Relaxed point defects in Sr3MoO6 (R-3)

Each is one defect in a periodic cell, named by the atoms that it adds and removes. Nearby atoms may have rearranged, and its site needn't be the most stable one. Unless it was free, the lattice is the bulk crystal's, which may come from another functional.

One O vacancy (Mo6O35Sr18), loosely relaxed in r2SCAN:
59
Lattice="4.909 -8.5026 0 -4.909 -8.5026 0 0 0 -11.4488" pbc="T T T"
O -0.994 -12.605 -10.669
O 1.619 -11.558 -10.594
O -0.612 -9.815 -10.606
O 3.351 -8.307 -10.338
O -3.924 -7.286 -10.318
O 0.586 -1.466 -10.339
Sr 0.927 -7.974 -9.97
Sr -2.434 -5.332 -9.967
Sr 1.517 -3.719 -9.981
Mo 0.002 -11.323 -9.562
Sr -0.933 -14.64 -9.324
Sr 3.386 -10.444 -9.078
Sr -2.476 -8.85 -9.066
O 1.587 -5.894 -8.751
O -0.582 -4.204 -8.778
O -0.95 -6.916 -8.742
O 0.573 -12.886 -8.498
O -1.617 -11.135 -8.516
O 0.99 -10.079 -8.447
Mo 0.015 -5.668 -7.643
O 3.929 -9.756 -6.731
O -3.257 -8.781 -6.727
O 0.602 -7.103 -6.473
O -1.575 -5.437 -6.51
O 0.953 -4.411 -6.509
Sr 0.948 -13.528 -6.206
Sr -2.364 -11.034 -6.218
Sr 1.519 -9.364 -6.159
Mo 0.05 -0.182 -5.548
Sr -1.532 -7.604 -5.32
Sr 2.348 -5.912 -5.181
Sr -0.925 -3.458 -5.247
O -0.935 -12.592 -4.95
O 1.575 -11.541 -4.961
O -0.571 -9.867 -4.959
O -4.06 -7.128 -4.81
O 3.306 -8.155 -4.749
O 0.737 -1.635 -4.617
Mo 0.008 -11.314 -3.814
O -1.005 -6.945 -2.99
O -0.626 -4.167 -2.952
O 1.603 -5.883 -2.948
O 0.602 -12.791 -2.691
O -1.544 -11.107 -2.699
O 0.977 -10.083 -2.687
Sr -3.404 -6.55 -2.391
Sr 2.453 -8.141 -2.331
Sr 0.936 -2.355 -2.276
Mo -0.034 -5.686 -1.877
Sr -1.522 -13.274 -1.505
Sr 2.437 -11.682 -1.462
Sr -0.934 -9.038 -1.465
O 3.949 -9.734 -1.169
O -3.365 -8.716 -1.176
O -0.586 -15.523 -1.103
O 0.606 -7.196 -0.833
O -1.645 -5.477 -0.839
O 0.969 -4.414 -0.814
Mo 0.011 -0.018 -0.016

One O vacancy (Mo6O35Sr18, charge +1, atomic moments summing to 0.9 μB), loosely relaxed in r2SCAN:
59
Lattice="4.909 -8.5026 0 -4.909 -8.5026 0 0 0 -11.4488" pbc="T T T"
O -0.983 -12.555 -10.709
O 1.647 -11.573 -10.573
O -0.584 -9.83 -10.609
O 0.616 -1.491 -10.378
O 3.383 -8.327 -10.302
O -3.911 -7.309 -10.32
Sr 0.953 -7.981 -9.983
Sr -2.412 -5.351 -9.969
Sr 1.547 -3.727 -9.954
Mo 0.03 -11.316 -9.573
Sr -0.928 -14.62 -9.439
Sr 3.433 -10.459 -9.057
Sr -2.458 -8.858 -9.082
O -0.547 -4.242 -8.771
O -0.918 -6.928 -8.729
O 1.626 -5.913 -8.715
O 0.554 -12.928 -8.535
O -1.576 -11.138 -8.504
O 1.011 -10.096 -8.46
Mo 0.036 -5.676 -7.63
O -3.329 -8.738 -6.772
O 3.952 -9.755 -6.748
O 0.608 -7.089 -6.451
O -1.543 -5.435 -6.517
O 0.965 -4.404 -6.498
Sr 0.974 -13.497 -6.223
Sr -2.368 -11.03 -6.235
Sr 1.546 -9.363 -6.147
Mo 0.119 -0.261 -5.475
Sr -1.532 -7.593 -5.318
Sr -0.929 -3.472 -5.215
Sr 2.352 -5.91 -5.146
O -0.936 -12.576 -4.994
O 1.576 -11.54 -4.954
O -0.585 -9.878 -4.968
O 3.317 -8.125 -4.761
O -4.039 -7.076 -4.848
O 0.7 -1.63 -4.479
Mo -0.006 -11.318 -3.825
O -1.024 -6.958 -2.983
O 1.573 -5.874 -2.935
O -0.623 -4.172 -2.912
O 0.576 -12.781 -2.712
O -1.56 -11.123 -2.721
O 0.963 -10.091 -2.715
Sr 2.462 -8.148 -2.373
Sr -3.44 -6.56 -2.431
Sr 0.933 -2.411 -2.155
Mo -0.056 -5.71 -1.857
Sr -1.539 -13.288 -1.514
Sr 2.412 -11.69 -1.457
Sr -0.947 -9.046 -1.485
O 3.924 -9.729 -1.15
O -3.387 -8.71 -1.187
O -0.605 -15.522 -1.072
O 0.59 -7.217 -0.846
O -1.664 -5.493 -0.847
O 0.956 -4.474 -0.755
Mo 0.012 -0.028 -0.018
